Relaxed point defects in SrLiSb (Pnma)

Each is one defect in a periodic cell, named by the atoms that it adds and removes. Nearby atoms may have rearranged, and its site needn't be the most stable one. Unless it was free, the lattice is the bulk crystal's, which may come from another functional.

One interstitial Sb atom (Li32Sb33Sr32, charge +3), relaxed in r2SCAN:
97
Lattice="8.065 -9.6591 8.4839 -8.065 -9.6591 8.4839 8.065 -9.6591 -8.4839" pbc="T T T"
Sr 8.007 -10.863 -6.055
Sb 10.287 -13.371 -5.091
Li 5.347 -13.272 -4.883
Li 5.348 -8.453 -4.883
Sb 5.912 -10.863 -3.443
Sr 8.068 -13.311 -2.438
Sr 4.09 -13.286 -1.79
Sr 4.091 -8.44 -1.79
Sb 1.791 -15.685 -0.765
Sb 9.843 -15.729 -0.777
Sb 1.914 -10.863 -0.84
Sb 1.792 -6.042 -0.765
Li 6.787 -15.717 -0.628
Li 6.703 -10.862 -0.631
Li 1.215 -18.093 0.591
Li 9.346 -18.118 0.648
Li 1.327 -13.229 0.631
Li 1.326 -8.497 0.632
Li 1.214 -3.635 0.591
Li 9.375 -13.32 0.701
Sb 6.252 -18.11 0.81
Sb 14.332 -18.089 0.801
Sb 6.312 -13.263 0.777
Sb 6.312 -8.462 0.776
Sr 4.032 -20.522 1.609
Sr 4.041 -15.621 1.727
Sr 4.044 -6.104 1.728
Sr 12.06 -20.522 1.768
Sr 12.052 -15.71 1.806
Sr 4.022 -10.862 1.771
Sr 8.077 -20.522 2.445
Sr -0.071 -15.61 2.431
Sr -0.075 -6.116 2.432
Sr 8.049 -15.703 2.485
Sr 8.008 -10.862 2.542
Sr -0.034 -10.863 2.591
Sb 2.223 -18.017 3.392
Sb 2.219 -13.263 3.435
Sb 2.218 -8.463 3.435
Sb 10.295 -22.931 3.462
Sb 10.297 -18.113 3.461
Sb 10.279 -13.297 3.498
Li 5.365 -22.982 3.563
Li 5.361 -18.062 3.563
Li -2.746 -13.306 3.647
Li 5.319 -13.253 3.61
Li 5.32 -8.473 3.611
Li -2.747 -8.42 3.648
Sb 2.834 -20.525 4.92
Li 10.825 -20.522 4.865
Li 10.807 -15.705 4.898
Li 2.717 -15.585 4.86
Li 2.765 -10.864 4.889
Li 2.712 -6.143 4.859
Sb -2.211 -15.688 5.026
Sb 5.834 -15.661 5.008
Sb 5.817 -10.863 5.047
Sb -2.213 -6.037 5.027
Sb 5.883 -20.52 5.102
Sb -2.26 -10.864 5.078
Sr 8.128 -23.003 6.009
Sr 0.004 -18.074 6.043
Sr 8.131 -18.042 6.007
Sr 0.024 -13.266 6.02
Sr 8.068 -13.282 6.013
Sr 0.022 -8.462 6.02
Sr 4.044 -23.251 6.719
Sr 4.043 -17.797 6.722
Sr -4.023 -13.298 6.722
Sr 4.062 -13.246 6.744
Sr 4.062 -8.481 6.743
Sr -4.023 -8.43 6.722
Sb 1.779 -15.656 7.709
Sb -6.308 -10.864 7.71
Sb 1.791 -10.864 7.705
Li 6.79 -25.36 7.84
Li 4.961 -20.525 7.771
Li 6.789 -15.686 7.84
Li -1.261 -10.864 7.846
Li 6.769 -10.864 7.836
Sb 1.961 -20.522 7.851
Li -1.277 -15.669 7.856
Li 7.341 -20.521 7.996
Li 1.281 -13.267 9.133
Sb 6.213 -22.836 9.218
Sb 6.213 -18.21 9.219
Li 1.309 -18.064 9.185
Sb -1.814 -13.275 9.293
Sb 6.269 -13.297 9.285
Sr 3.99 -15.675 10.291
Sr 3.987 -20.521 10.584
Sr -0.02 -15.682 10.97
Sb 2.212 -18.087 11.981
Li 2.74 -15.681 13.382
Li 2.644 -20.522 13.482
Sb -2.228 -15.726 13.493
Sr 0.001 -18.105 14.498

One Li vacancy (Li31Sb32Sr32, charge -1), relaxed in r2SCAN:
95
Lattice="8.065 -9.6591 8.4839 -8.065 -9.6591 8.4839 8.065 -9.6591 -8.4839" pbc="T T T"
Sr 8.124 -10.691 -6.163
Sb 10.291 -13.265 -5.047
Li 5.339 -13.263 -4.895
Li 5.307 -8.452 -4.907
Sb 5.868 -10.852 -3.488
Sr 8.095 -13.259 -2.511
Sr 4.067 -13.264 -1.775
Sr 4.08 -8.452 -1.779
Sb 9.851 -15.689 -0.808
Sb 1.817 -15.627 -0.819
Sb 1.817 -10.849 -0.792
Sb 1.816 -6.054 -0.793
Li 6.786 -15.683 -0.648
Li 6.795 -10.865 -0.643
Li 9.35 -18.11 0.628
Li 1.284 -13.273 0.629
Li 9.328 -13.28 0.632
Li 1.285 -8.45 0.638
Li 1.284 -3.629 0.629
Sb 14.192 -18.111 0.739
Sb 6.268 -18.111 0.785
Sb 6.259 -13.279 0.792
Sb 6.264 -8.452 0.794
Sr 3.984 -20.496 1.75
Sr 3.984 -15.724 1.749
Sr 12.063 -20.527 1.751
Sr 12.063 -15.695 1.752
Sr 4.01 -10.866 1.769
Sr 4.01 -6.036 1.769
Sr 0.059 -15.87 2.321
Sr 8.031 -20.526 2.474
Sr 8.031 -15.695 2.474
Sr -0.031 -10.871 2.474
Sr 8.035 -10.861 2.497
Sr -0.031 -6.03 2.474
Sb 10.293 -22.929 3.437
Sb 10.276 -18.111 3.447
Sb 2.227 -13.297 3.436
Sb 10.293 -13.291 3.436
Sb 2.223 -8.452 3.453
Li 5.301 -22.93 3.599
Sb 2.306 -18.11 3.571
Li 5.317 -18.11 3.618
Li -2.726 -13.3 3.589
Li 5.302 -13.291 3.598
Li -2.778 -8.451 3.627
Li 5.351 -8.452 3.611
Li 2.757 -20.529 4.896
Li 10.826 -20.517 4.869
Li 2.757 -15.691 4.896
Li 10.826 -15.703 4.868
Li 2.747 -10.884 4.871
Li 2.747 -6.019 4.872
Sb 5.852 -20.529 5.04
Sb -2.196 -15.712 4.997
Sb 5.852 -15.691 5.038
Sb -2.231 -10.871 5.029
Sb 5.831 -10.87 5.029
Sb -2.23 -6.032 5.029
Sr 8.107 -22.938 6.006
Sr 0.052 -18.112 5.997
Sr 8.094 -18.111 6.011
Sr 0.029 -13.305 5.973
Sr 8.107 -13.284 6.005
Sr 0.002 -8.453 6.003
Sr 4.064 -22.937 6.721
Sr 4.052 -18.11 6.714
Sr -3.998 -13.298 6.709
Sr 4.064 -13.285 6.721
Sr 4.031 -8.452 6.681
Sr -4.059 -8.451 6.765
Sb 1.806 -20.531 7.711
Sb 1.805 -15.691 7.711
Sb -6.247 -10.935 7.667
Sb 1.787 -10.874 7.677
Li 6.724 -25.331 7.818
Li 6.787 -20.53 7.847
Li -1.27 -15.699 7.841
Li 6.788 -15.693 7.846
Li -1.279 -10.881 7.836
Li 6.727 -10.892 7.818
Li 1.281 -18.11 9.135
Li 1.263 -13.281 9.116
Sb 6.265 -22.944 9.276
Sb 6.257 -18.11 9.283
Sb -1.806 -13.284 9.277
Sb 6.266 -13.279 9.275
Sr 4.004 -20.528 10.264
Sr 4.004 -15.692 10.263
Sr -0.03 -15.701 10.982
Sb 2.21 -18.11 11.97
Li 2.742 -20.541 13.38
Li 2.742 -15.679 13.38
Sb -2.234 -15.693 13.513
Sr 0.071 -18.111 14.686
